Relaxed point defects in Si6P2S9 (P-43m)

Each is one defect in a periodic cell, named by the atoms that it adds and removes. Nearby atoms may have rearranged, and its site needn't be the most stable one. Unless it was free, the lattice is the bulk crystal's, which may come from another functional.

One interstitial P atom (P9S36Si24, charge -1), loosely relaxed in r2SCAN:
69
Lattice="9.8716 9.8716 0 9.8716 0 -9.8716 0 9.8716 -9.8716" pbc="T T T"
S 9.885 9.926 -17.304
P 12.511 12.391 -17.165
P 17.097 17.264 -17.139
Si 8.678 8.75 -16.007
Si 11.057 11.103 -15.977
S 9.827 7.412 -14.783
S 12.374 9.885 -14.8
S 7.383 9.987 -14.844
S 9.929 12.451 -14.759
Si 11.032 8.728 -13.602
Si 8.692 11.143 -13.597
S 4.987 9.965 -12.539
P 12.411 17.138 -12.485
S 9.967 4.938 -12.397
P 12.459 7.373 -12.433
S 14.827 9.962 -12.382
P 7.312 12.524 -12.423
P 17.216 12.484 -12.44
S 9.853 9.915 -12.298
S 9.94 14.881 -12.15
Si 3.862 8.661 -11.235
Si 8.799 3.726 -11.076
Si 11.124 6.139 -11.054
Si 13.615 8.791 -11.061
Si 6.113 11.083 -11.123
Si 15.986 11.158 -11.042
Si 8.676 13.702 -10.996
Si 11.163 16.355 -10.696
S 5.332 7.342 -10.313
S 9.303 17.391 -10.168
S 10.029 2.416 -9.933
S 12.473 4.963 -9.879
S 9.911 7.431 -9.886
S 14.815 7.475 -9.876
P 2.356 9.606 -9.916
S 7.45 10.013 -9.86
S 12.289 10.002 -9.927
S 4.767 12.272 -9.929
S 14.776 12.497 -9.891
S 12.379 14.703 -9.898
S 7.477 4.863 -9.843
S 17.274 10.032 -9.795
S 9.741 12.337 -9.726
S 7.221 14.684 -9.722
S 2.329 7.714 -9.003
Si 6.205 8.617 -8.855
Si 11.17 3.724 -8.703
Si 8.782 6.097 -8.682
Si 15.966 8.804 -8.651
Si 3.705 10.885 -8.685
Si 13.576 11.175 -8.703
Si 11.002 13.673 -8.692
Si 8.521 16.068 -8.742
S 9.875 9.846 -7.453
S 9.992 4.917 -7.366
P 7.348 7.284 -7.378
S 4.926 9.629 -7.448
S 14.738 9.983 -7.355
S 9.907 15.05 -7.442
P 12.379 12.501 -7.287
Si 11.028 11.069 -6.15
Si 8.674 8.684 -6.145
S 7.324 9.895 -4.992
S 12.348 9.884 -4.956
S 9.8 12.412 -5.02
S 9.808 7.361 -4.912
Si 11.048 8.676 -3.753
Si 8.658 11.07 -3.799
S 9.871 9.933 -2.488

One interstitial P atom (P9S36Si24, charge -3), loosely relaxed in r2SCAN:
69
Lattice="9.8716 9.8716 0 9.8716 0 -9.8716 0 9.8716 -9.8716" pbc="T T T"
S 9.88 9.836 -17.34
P 12.446 12.428 -17.187
P 16.63 16.452 -16.572
Si 8.49 8.46 -16.251
Si 11.026 10.987 -16.047
P 15.799 15.153 -15.406
S 9.871 7.336 -14.857
S 7.363 9.821 -14.856
S 12.389 9.864 -14.827
S 9.879 12.345 -14.842
Si 11.029 8.637 -13.69
Si 8.673 10.979 -13.694
P 12.453 7.306 -12.456
P 7.35 12.411 -12.465
P 12.445 17.178 -12.455
S 9.865 4.934 -12.405
S 4.952 9.861 -12.408
S 9.908 9.87 -12.358
S 14.824 9.853 -12.385
P 17.182 12.424 -12.448
S 9.904 14.79 -12.405
Si 8.695 3.729 -11.085
Si 11.082 6.126 -11.105
Si 3.745 8.694 -11.089
Si 6.152 11.065 -11.103
Si 13.703 8.623 -11.021
Si 16.051 10.98 -11.031
Si 8.683 13.653 -11.046
Si 11.024 16.012 -11.042
S 9.863 2.436 -9.868
S 7.372 4.939 -9.893
S 12.39 4.926 -9.899
S 14.888 7.314 -9.892
S 4.938 7.367 -9.887
S 9.881 7.429 -9.913
S 12.37 9.845 -9.891
S 17.361 9.828 -9.917
S 2.451 9.881 -9.891
S 7.452 9.854 -9.919
S 9.904 12.32 -9.918
S 14.834 12.331 -9.889
S 4.965 12.384 -9.897
S 7.359 14.832 -9.925
S 12.389 14.785 -9.927
S 9.862 17.311 -9.916
Si 11.078 3.732 -8.71
Si 8.71 6.126 -8.726
Si 6.14 8.7 -8.726
Si 13.71 10.962 -8.661
Si 3.755 11.076 -8.719
Si 11.028 13.657 -8.691
Si 16.333 8.407 -8.511
Si 8.455 16.232 -8.539
S 9.892 9.872 -7.463
S 9.89 4.944 -7.387
S 14.893 9.792 -7.387
S 4.961 9.887 -7.391
P 12.461 12.42 -7.362
S 9.86 14.837 -7.417
P 7.334 7.323 -7.343
Si 11.09 11.08 -6.171
Si 8.715 8.706 -6.149
S 9.883 7.372 -4.953
S 7.381 9.878 -4.961
S 12.399 9.869 -4.976
S 9.869 12.391 -4.991
Si 11.084 8.7 -3.763
Si 8.707 11.08 -3.767
S 9.885 9.88 -2.47

One interstitial P atom (P9S36Si24, charge +2, atomic moments summing to 0.5 μB), relaxed in r2SCAN:
69
Lattice="9.8716 9.8716 0 9.8716 0 -9.8716 0 9.8716 -9.8716" pbc="T T T"
S 9.874 9.834 -17.283
P 12.408 12.431 -17.172
P 17.175 17.168 -17.132
Si 11.04 11.042 -15.979
Si 8.699 8.677 -15.95
S 7.346 9.845 -14.773
S 12.381 9.899 -14.767
S 9.823 12.379 -14.829
S 9.868 7.368 -14.732
Si 11.066 8.711 -13.573
Si 8.678 11.045 -13.621
P 12.357 17.149 -12.485
P 12.442 7.324 -12.394
S 4.874 9.819 -12.436
S 14.842 9.863 -12.37
P 7.247 12.416 -12.445
P 17.168 12.477 -12.432
S 9.881 4.975 -12.346
S 9.873 9.92 -12.274
S 9.85 14.655 -12.335
Si 3.671 8.669 -11.088
Si 6.014 11.04 -11.117
Si 10.997 15.973 -11.074
Si 8.689 3.776 -11.042
Si 11.059 6.154 -11.008
Si 13.652 8.69 -11.036
Si 16.026 11.052 -11.05
Si 8.539 13.611 -11.048
S 7.351 9.793 -9.975
S 12.393 14.761 -9.962
S 9.86 2.449 -9.872
S 7.335 4.972 -9.892
S 4.877 7.325 -9.932
S 2.364 9.85 -9.908
S 4.843 12.368 -9.94
S 14.851 12.4 -9.865
S 9.773 17.272 -9.94
S 12.365 4.971 -9.798
S 14.833 7.359 -9.845
S 9.853 7.461 -9.823
S 12.358 9.907 -9.839
S 17.331 9.881 -9.845
S 9.887 12.284 -9.742
S 7.327 14.676 -9.68
Si 11.02 3.756 -8.663
Si 8.663 6.122 -8.686
Si 6.022 8.651 -8.725
Si 16.023 8.687 -8.67
Si 3.66 11.052 -8.722
Si 13.7 11.066 -8.674
Si 11.185 13.716 -8.587
Si 8.678 16.008 -8.641
P 8.638 11.754 -8.028
S 9.87 10.028 -7.475
S 4.879 9.867 -7.406
S 9.793 4.913 -7.337
P 7.234 7.321 -7.33
S 14.856 9.888 -7.326
P 12.553 12.494 -7.265
S 9.955 14.879 -7.313
Si 8.533 8.723 -6.146
Si 11.166 11.192 -6.04
S 9.859 7.444 -5.103
S 7.319 10.078 -5.07
S 12.386 9.841 -4.978
S 9.922 12.464 -4.893
Si 11.003 8.703 -3.779
Si 8.674 11.125 -3.744
S 9.793 9.847 -2.48

One interstitial Si atom (P8S36Si25, charge +2), relaxed in r2SCAN:
69
Lattice="9.8716 9.8716 0 9.8716 0 -9.8716 0 9.8716 -9.8716" pbc="T T T"
S 9.87 9.873 -17.307
P 12.432 12.458 -17.158
P 17.158 17.182 -17.159
Si 8.688 8.695 -15.993
Si 11.045 11.057 -15.993
S 9.855 7.371 -14.788
S 7.345 9.886 -14.823
S 12.372 9.894 -14.787
S 9.849 12.398 -14.826
Si 11.046 8.699 -13.608
Si 8.682 11.059 -13.649
P 7.281 12.464 -12.471
S 9.853 4.953 -12.374
P 12.421 7.324 -12.42
S 5.005 9.834 -12.367
S 14.792 9.889 -12.376
P 17.157 12.461 -12.435
S 9.91 14.738 -12.368
P 12.431 17.182 -12.432
S 9.846 9.899 -12.306
Si 6.079 11.137 -11.093
Si 15.994 11.057 -11.053
Si 8.608 13.665 -11.091
Si 8.686 3.753 -11.049
Si 11.045 6.133 -11.049
Si 3.741 8.703 -11.045
Si 13.611 8.7 -11.048
Si 11.04 16 -11.044
S 9.866 2.44 -9.866
S 7.345 4.934 -9.864
S 12.373 4.947 -9.861
S 4.992 7.375 -9.904
S 9.845 7.439 -9.853
S 14.794 7.373 -9.856
S 2.438 9.899 -9.884
S 12.307 9.903 -9.853
S 17.306 9.873 -9.873
S 14.815 12.4 -9.87
S 12.368 14.75 -9.903
S 9.847 17.303 -9.881
S 7.45 9.911 -9.825
S 9.833 12.292 -9.828
S 4.938 12.416 -9.847
S 7.326 14.806 -9.849
Si 11.047 3.752 -8.686
Si 8.685 6.099 -8.688
Si 15.994 8.698 -8.687
Si 3.716 11.084 -8.673
Si 13.649 11.063 -8.69
Si 8.66 16.024 -8.673
Si 6.076 8.653 -8.61
Si 11.091 13.666 -8.61
Si 8.202 11.543 -8.189
S 9.833 9.911 -7.449
S 9.856 4.928 -7.345
P 7.283 7.276 -7.282
S 4.936 9.906 -7.335
S 14.825 9.896 -7.346
P 12.471 12.461 -7.283
S 9.836 14.804 -7.335
Si 8.605 8.654 -6.074
Si 11.092 11.138 -6.076
S 9.893 7.378 -4.981
S 12.366 9.843 -4.987
S 7.328 9.921 -4.956
S 9.834 12.417 -4.951
Si 11.04 8.704 -3.734
Si 8.664 11.084 -3.721
S 9.858 9.887 -2.439

One interstitial Si atom (P8S36Si25, charge +1, atomic moments summing to 0.4 μB), relaxed in r2SCAN:
69
Lattice="9.8716 9.8716 0 9.8716 0 -9.8716 0 9.8716 -9.8716" pbc="T T T"
S 9.89 9.858 -17.297
P 12.444 12.439 -17.159
P 17.18 17.174 -17.156
Si 8.703 8.681 -15.985
Si 11.069 11.042 -15.985
S 9.873 7.355 -14.784
S 7.36 9.873 -14.824
S 12.394 9.867 -14.787
S 9.885 12.387 -14.819
Si 8.694 11.056 -13.656
Si 11.06 8.687 -13.601
P 7.293 12.453 -12.505
S 9.856 4.951 -12.357
P 12.435 7.31 -12.413
S 4.929 9.892 -12.384
S 14.791 9.894 -12.354
P 17.166 12.447 -12.402
S 9.845 14.819 -12.379
P 12.434 17.18 -12.429
S 9.858 9.89 -12.312
Si 3.742 8.7 -11.059
Si 6.118 11.117 -11.114
Si 8.625 13.625 -11.109
Si 11.043 16.002 -11.057
Si 8.688 3.751 -11.029
Si 11.05 6.13 -11.036
Si 13.615 8.694 -11.035
Si 15.991 11.059 -11.023
S 9.878 2.437 -9.854
S 12.383 4.936 -9.859
S 4.989 7.375 -9.915
S 14.815 7.36 -9.865
S 2.433 9.872 -9.868
S 7.438 9.917 -9.862
S 9.828 12.307 -9.858
S 12.37 14.753 -9.918
S 9.873 17.312 -9.864
S 7.359 4.935 -9.836
S 9.867 7.439 -9.84
S 12.304 9.873 -9.837
S 17.306 9.872 -9.846
S 4.957 12.39 -9.832
S 14.807 12.384 -9.825
S 7.357 14.781 -9.817
Si 11.057 3.749 -8.674
Si 8.698 6.115 -8.663
Si 15.996 8.685 -8.673
Si 13.627 11.042 -8.657
Si 3.717 11.05 -8.673
Si 7.69 12.063 -8.705
Si 8.698 16.028 -8.667
Si 6.112 8.654 -8.641
Si 11.094 13.633 -8.639
S 9.852 9.89 -7.404
S 9.881 4.932 -7.331
P 7.31 7.3 -7.275
S 4.952 9.886 -7.348
S 14.805 9.852 -7.327
P 12.443 12.434 -7.27
S 9.868 14.797 -7.344
Si 8.667 8.696 -6.083
Si 11.042 11.078 -6.082
S 9.877 7.366 -4.934
S 7.341 9.876 -4.9
S 12.373 9.876 -4.927
S 9.853 12.399 -4.903
Si 11.044 8.698 -3.731
Si 8.67 11.066 -3.711
S 9.864 9.873 -2.417

S in place of one Si atom (P8S37Si23, charge +1, atomic moments summing to 0.5 μB), relaxed in r2SCAN:
68
Lattice="9.8716 9.8716 0 9.8716 0 -9.8716 0 9.8716 -9.8716" pbc="T T T"
P 12.759 12.764 -17.319
S 9.776 9.798 -17.185
P 17.137 17.134 -17.2
Si 8.562 8.563 -15.894
S 10.924 10.945 -15.916
S 9.831 7.282 -14.767
S 12.252 9.846 -14.788
S 9.812 12.256 -14.787
S 7.27 9.805 -14.749
Si 10.97 8.608 -13.538
Si 8.595 10.961 -13.534
P 12.437 7.302 -12.462
P 7.3 12.439 -12.46
S 9.818 4.923 -12.379
S 4.909 9.837 -12.376
S 14.814 9.83 -12.399
P 17.198 12.436 -12.411
S 9.834 14.815 -12.396
P 12.435 17.199 -12.409
S 9.833 9.833 -12.249
Si 11.019 6.14 -11.107
Si 13.609 8.687 -11.053
Si 6.134 11.029 -11.102
Si 15.999 11.047 -11.073
Si 8.69 13.609 -11.054
Si 11.047 15.998 -11.071
Si 8.697 3.727 -11.003
Si 3.721 8.705 -11.003
S 12.431 4.984 -10.031
S 4.98 12.44 -10.023
S 9.853 7.441 -9.903
S 14.799 7.352 -9.876
S 17.306 9.841 -9.886
S 7.437 9.862 -9.9
S 12.301 9.873 -9.881
S 9.874 12.301 -9.88
S 14.788 12.373 -9.915
S 7.356 14.799 -9.879
S 12.374 14.789 -9.909
S 9.844 17.304 -9.882
S 9.959 2.455 -9.84
S 7.377 4.907 -9.802
S 4.906 7.383 -9.806
S 2.448 9.965 -9.837
Si 11.179 3.828 -8.76
Si 3.824 11.184 -8.757
Si 8.709 6.135 -8.67
Si 6.132 8.715 -8.668
Si 15.973 8.689 -8.697
Si 13.61 11.065 -8.7
Si 11.066 13.608 -8.698
Si 8.692 15.97 -8.698
S 10.006 4.995 -7.39
S 9.873 9.878 -7.433
S 14.806 9.882 -7.366
S 4.991 10.01 -7.387
S 9.878 14.797 -7.366
P 7.315 7.319 -7.292
P 12.448 12.445 -7.307
Si 8.695 8.7 -6.115
Si 11.061 11.059 -6.126
S 9.876 7.373 -4.922
S 7.372 9.888 -4.926
S 12.391 9.877 -4.938
S 9.885 12.391 -4.936
Si 11.064 8.703 -3.74
Si 8.705 11.067 -3.74
S 9.89 9.89 -2.429

P in place of one S atom (P9S35Si24, charge -1), relaxed in r2SCAN:
68
Lattice="9.8716 9.8716 0 9.8716 0 -9.8716 0 9.8716 -9.8716" pbc="T T T"
S 9.866 9.867 -17.306
P 12.414 12.437 -17.183
P 17.178 17.186 -17.177
Si 8.698 8.689 -15.99
Si 11.065 11.053 -16.008
S 9.867 7.361 -14.795
S 7.363 9.873 -14.805
S 12.383 9.866 -14.811
S 9.87 12.381 -14.816
Si 11.068 8.685 -13.603
Si 8.699 11.056 -13.619
S 9.82 4.958 -12.375
P 12.423 7.305 -12.433
S 4.945 9.848 -12.388
S 14.8 9.871 -12.383
P 7.31 12.429 -12.436
P 17.179 12.437 -12.429
S 9.865 14.805 -12.383
P 12.427 17.188 -12.426
S 9.873 9.878 -12.306
Si 13.608 8.673 -11.064
Si 6.132 11.037 -11.055
Si 15.997 11.053 -11.065
Si 8.683 13.613 -11.055
Si 11.047 15.996 -11.057
Si 8.691 3.761 -11.039
Si 11.113 6.057 -10.996
Si 3.742 8.701 -11.044
S 7.323 4.941 -9.873
P 12.547 4.937 -9.868
S 4.919 7.366 -9.857
S 9.812 7.425 -9.919
S 14.832 7.376 -9.871
S 7.446 9.835 -9.898
S 2.429 9.899 -9.887
S 12.305 9.86 -9.865
S 17.316 9.886 -9.873
S 9.873 12.307 -9.873
S 4.928 12.382 -9.921
S 14.794 12.378 -9.882
S 7.357 14.81 -9.873
S 12.378 14.8 -9.879
S 9.861 17.307 -9.878
S 9.828 2.455 -9.833
Si 11.108 3.82 -8.742
Si 8.685 6.12 -8.703
Si 6.129 8.692 -8.685
Si 16.007 8.704 -8.697
Si 13.614 11.048 -8.697
Si 3.735 11.089 -8.695
Si 11.053 13.613 -8.688
Si 8.681 16.001 -8.689
S 9.814 4.917 -7.362
S 4.95 9.907 -7.375
S 9.875 9.867 -7.436
S 14.819 9.887 -7.359
S 9.871 14.81 -7.362
P 7.301 7.309 -7.306
P 12.434 12.432 -7.308
Si 8.684 8.684 -6.131
Si 11.047 11.052 -6.123
S 9.879 7.361 -4.939
S 7.367 9.873 -4.934
S 12.383 9.874 -4.934
S 9.878 12.385 -4.93
Si 11.047 8.694 -3.745
Si 8.685 11.063 -3.737
S 9.877 9.88 -2.432

Si in place of one S atom (P8S35Si25, charge -2), loosely relaxed in r2SCAN:
68
Lattice="9.8716 9.8716 0 9.8716 0 -9.8716 0 9.8716 -9.8716" pbc="T T T"
S 9.924 9.835 -17.303
P 12.437 12.463 -17.217
P 17.189 17.216 -17.139
Si 8.764 8.675 -15.971
Si 11.153 11.041 -16.041
S 9.941 12.375 -14.864
S 9.932 7.369 -14.759
S 7.437 9.868 -14.786
S 12.465 9.852 -14.843
Si 11.164 8.698 -13.593
Si 8.779 11.078 -13.635
P 7.326 12.398 -12.48
S 9.668 4.941 -12.392
P 12.421 7.271 -12.4
S 4.971 9.723 -12.433
P 17.135 12.411 -12.393
S 9.818 14.79 -12.378
P 12.389 17.183 -12.421
S 14.821 9.692 -12.289
S 9.98 9.936 -12.321
Si 6.151 10.976 -11.122
Si 15.986 10.985 -11.059
Si 11.004 15.992 -11.067
Si 8.641 3.76 -10.999
Si 11.137 5.951 -11.034
Si 13.552 8.587 -10.957
Si 3.736 8.679 -11.04
Si 8.623 13.605 -11.049
S 4.818 12.404 -10.174
Si 12.785 4.874 -9.999
S 9.809 7.389 -9.979
S 7.497 9.714 -10.037
S 14.753 12.357 -9.954
S 2.428 9.889 -9.895
S 7.298 14.82 -9.871
S 12.331 14.786 -9.893
S 9.819 17.305 -9.897
S 9.799 2.493 -9.777
S 7.296 4.927 -9.781
S 4.866 7.368 -9.777
S 12.28 9.862 -9.796
S 17.326 9.875 -9.835
S 9.801 12.312 -9.838
S 14.69 7.377 -9.59
Si 11.174 3.889 -8.778
Si 3.732 11.173 -8.794
Si 8.712 6.134 -8.697
Si 6.168 8.716 -8.723
Si 13.603 11.075 -8.685
Si 11.009 13.616 -8.68
Si 8.631 16.015 -8.693
Si 15.995 8.765 -8.616
S 5.068 10.085 -7.493
S 9.844 9.878 -7.431
S 9.837 14.835 -7.367
S 9.859 4.966 -7.346
P 7.298 7.327 -7.316
S 14.882 10.058 -7.299
P 12.406 12.463 -7.299
Si 8.652 8.699 -6.127
Si 11.023 11.064 -6.124
S 9.836 7.383 -4.913
S 7.346 9.889 -4.914
S 12.36 9.873 -4.944
S 9.862 12.395 -4.923
Si 11.023 8.71 -3.735
Si 8.662 11.084 -3.716
S 9.882 9.919 -2.418

Si in place of one S atom (P8S35Si25, charge -1, atomic moments summing to 0.3 μB), relaxed in r2SCAN:
68
Lattice="9.8716 9.8716 0 9.8716 0 -9.8716 0 9.8716 -9.8716" pbc="T T T"
S 9.88 9.858 -17.309
P 12.442 12.429 -17.179
P 17.164 17.192 -17.155
Si 8.7 8.698 -15.989
Si 11.075 11.066 -16.024
S 9.861 12.404 -14.859
S 9.874 7.39 -14.779
S 7.371 9.892 -14.809
S 12.396 9.903 -14.821
Si 11.083 8.734 -13.615
Si 8.705 11.089 -13.637
P 12.403 7.343 -12.454
S 9.779 4.958 -12.405
S 4.947 9.807 -12.404
S 14.808 9.841 -12.356
P 7.292 12.426 -12.44
P 17.166 12.437 -12.407
S 9.842 14.794 -12.374
P 12.411 17.171 -12.43
S 9.899 9.94 -12.322
Si 11.093 6.072 -11.05
Si 3.743 8.672 -11.051
Si 6.145 10.99 -11.077
Si 11.024 15.993 -11.056
Si 8.709 3.749 -11.032
Si 13.579 8.675 -11.046
Si 15.988 11.047 -11.046
Si 8.65 13.614 -11.045
Si 12.754 4.836 -10.073
S 9.814 7.447 -9.956
S 4.921 7.334 -9.865
S 7.462 9.779 -9.932
S 2.441 9.878 -9.89
S 12.288 9.884 -9.851
S 4.956 12.334 -9.918
S 14.78 12.386 -9.884
S 7.326 14.824 -9.871
S 12.35 14.793 -9.877
S 9.838 17.305 -9.882
S 9.869 2.447 -9.836
S 7.375 4.91 -9.808
S 14.76 7.383 -9.792
S 17.298 9.876 -9.849
S 9.829 12.314 -9.844
Si 11.174 3.814 -8.766
Si 8.746 6.132 -8.695
Si 6.143 8.658 -8.701
Si 15.982 8.719 -8.656
Si 3.744 11.059 -8.686
Si 13.6 11.067 -8.684
Si 11.024 13.619 -8.674
Si 8.654 16.01 -8.684
S 9.958 4.984 -7.371
S 4.972 9.874 -7.384
S 9.856 9.868 -7.426
S 9.848 14.827 -7.353
P 7.321 7.29 -7.309
S 14.81 9.931 -7.329
P 12.413 12.445 -7.294
Si 8.665 8.689 -6.12
Si 11.029 11.055 -6.115
S 9.846 7.369 -4.914
S 7.348 9.883 -4.924
S 12.361 9.87 -4.927
S 9.859 12.386 -4.924
Si 11.031 8.694 -3.73
Si 8.668 11.068 -3.724
S 9.863 9.887 -2.42

S in place of one P atom (P15S73Si48, charge +1), relaxed in r2SCAN:
136
Lattice="9.8716 -9.8716 -9.8716 9.8716 9.8716 -9.8716 9.8716 -9.8716 9.8716" pbc="T T T"
S 19.741 -0.003 -17.332
Si 18.551 -1.193 -15.997
S 19.765 -2.501 -14.821
S 17.242 0.021 -14.821
P 17.171 -7.3 -12.437
S 19.741 -4.935 -12.387
P 12.443 -2.572 -12.437
S 14.807 -0.002 -12.387
Si 16.003 -8.679 -11.054
Si 18.56 -6.123 -11.056
Si 11.064 -3.74 -11.054
Si 20.924 -3.747 -11.06
Si 13.62 -1.183 -11.056
Si 15.995 1.181 -11.06
Si 11.053 6.117 -11.054
S 19.746 -7.433 -9.88
S 24.676 -7.36 -9.871
S 14.785 -7.347 -9.85
S 17.231 -4.932 -9.878
S 22.253 -4.935 -9.879
S 14.811 -2.512 -9.878
S 19.74 -2.436 -9.882
S 12.309 0.004 -9.88
S 17.306 -0.003 -9.881
S 9.872 2.436 -9.873
S 14.807 2.51 -9.879
S 12.384 4.934 -9.871
S 17.3 -9.846 -9.847
S 12.396 -4.958 -9.85
S 9.896 -2.443 -9.848
Si 13.654 -8.752 -8.752
Si 10.99 -6.088 -8.752
Si 16.003 -11.053 -8.68
Si 23.484 -8.688 -8.687
Si 20.928 -6.125 -8.691
Si 8.688 -3.739 -8.681
Si 18.559 -3.743 -8.69
Si 16 -1.183 -8.69
Si 13.618 1.184 -8.691
Si 11.056 3.741 -8.687
Si 8.69 6.118 -8.691
S 19.745 -9.878 -7.436
S 24.678 -9.871 -7.359
S 12.329 -7.413 -7.413
S 19.742 -4.936 -7.365
S 9.865 0.003 -7.436
S 14.807 -0.001 -7.364
S 9.873 4.935 -7.359
P 17.17 -12.438 -7.3
S 14.785 -9.851 -7.346
P 22.308 -7.305 -7.305
S 9.89 -4.958 -7.347
P 7.305 -2.572 -7.3
P 17.176 -2.567 -7.308
P 12.438 2.565 -7.305
Si 18.56 -11.055 -6.125
Si 10.99 -8.753 -6.09
Si 20.928 -8.691 -6.127
Si 8.688 -1.182 -6.125
Si 18.559 -1.184 -6.131
Si 11.052 1.184 -6.127
S 12.397 -9.85 -4.959
S 9.892 -7.347 -4.96
S 19.741 -12.387 -4.938
S 17.231 -9.876 -4.937
S 22.253 -9.879 -4.936
S 19.741 -7.366 -4.938
S 9.867 -2.512 -4.936
S 19.743 -2.513 -4.94
S 7.355 -0.002 -4.938
S 12.378 -0.001 -4.937
S 17.23 0 -4.941
S 9.864 2.51 -4.936
Si 18.56 1.181 -3.756
Si 11.064 -11.054 -3.741
Si 20.924 -11.061 -3.749
Si 8.689 -8.68 -3.742
Si 18.559 -8.69 -3.745
Si 11.054 -1.184 -3.745
Si 8.682 1.181 -3.749
P 12.443 -12.437 -2.572
P 7.306 -7.3 -2.572
P 17.177 -7.309 -2.566
P 12.434 -2.566 -2.566
P 22.303 -2.564 -2.564
P 17.179 2.56 -2.564
S 19.765 -14.818 -2.501
S 14.809 -9.877 -2.511
S 9.866 -4.933 -2.511
S 19.742 -4.937 -2.512
S 4.924 0.021 -2.501
S 14.805 -0.001 -2.512
S 19.74 -9.88 -2.439
S 9.896 -9.846 -2.445
S 9.863 -0.002 -2.439
S 19.738 -0.004 -2.442
Si 18.55 -15.994 -1.194
Si 13.619 -11.056 -1.182
Si 15.999 -8.69 -1.183
Si 8.686 -6.123 -1.183
Si 18.558 -6.129 -1.184
Si 11.053 -3.743 -1.183
Si 3.747 -1.193 -1.194
Si 13.614 -1.184 -1.184
Si 15.988 1.181 -1.182
S 19.741 -17.329 -0.004
S 17.242 -14.817 0.018
S 14.807 -12.387 -0.001
S 12.309 -9.876 0.001
S 17.306 -9.88 -0.003
S 9.865 -7.433 0.002
S 14.805 -7.365 -0.002
S 7.355 -4.934 -0.003
S 12.378 -4.936 -0.001
S 17.231 -4.936 -0.001
S 4.924 -2.501 0.02
S 14.806 -2.512 -0.001
S 9.861 -2.436 -0.004
S 19.739 -2.439 -0.005
S 2.413 0 -0.005
S 12.306 0.001 -0.001
S 17.303 -0.004 -0.005
Si 15.996 -11.059 1.181
Si 13.617 -8.69 1.185
Si 11.052 -6.125 1.185
Si 8.683 -3.746 1.181
Si 15.989 -1.181 1.181
S 9.872 -9.871 2.433
S 14.809 -9.877 2.511
S 9.864 -4.933 2.511
P 12.438 -7.304 2.565
P 17.179 -2.564 2.56
Si 11.056 -8.687 3.74
S 12.384 -9.871 4.933
S 9.871 -7.36 4.933
Si 11.052 -11.054 6.115
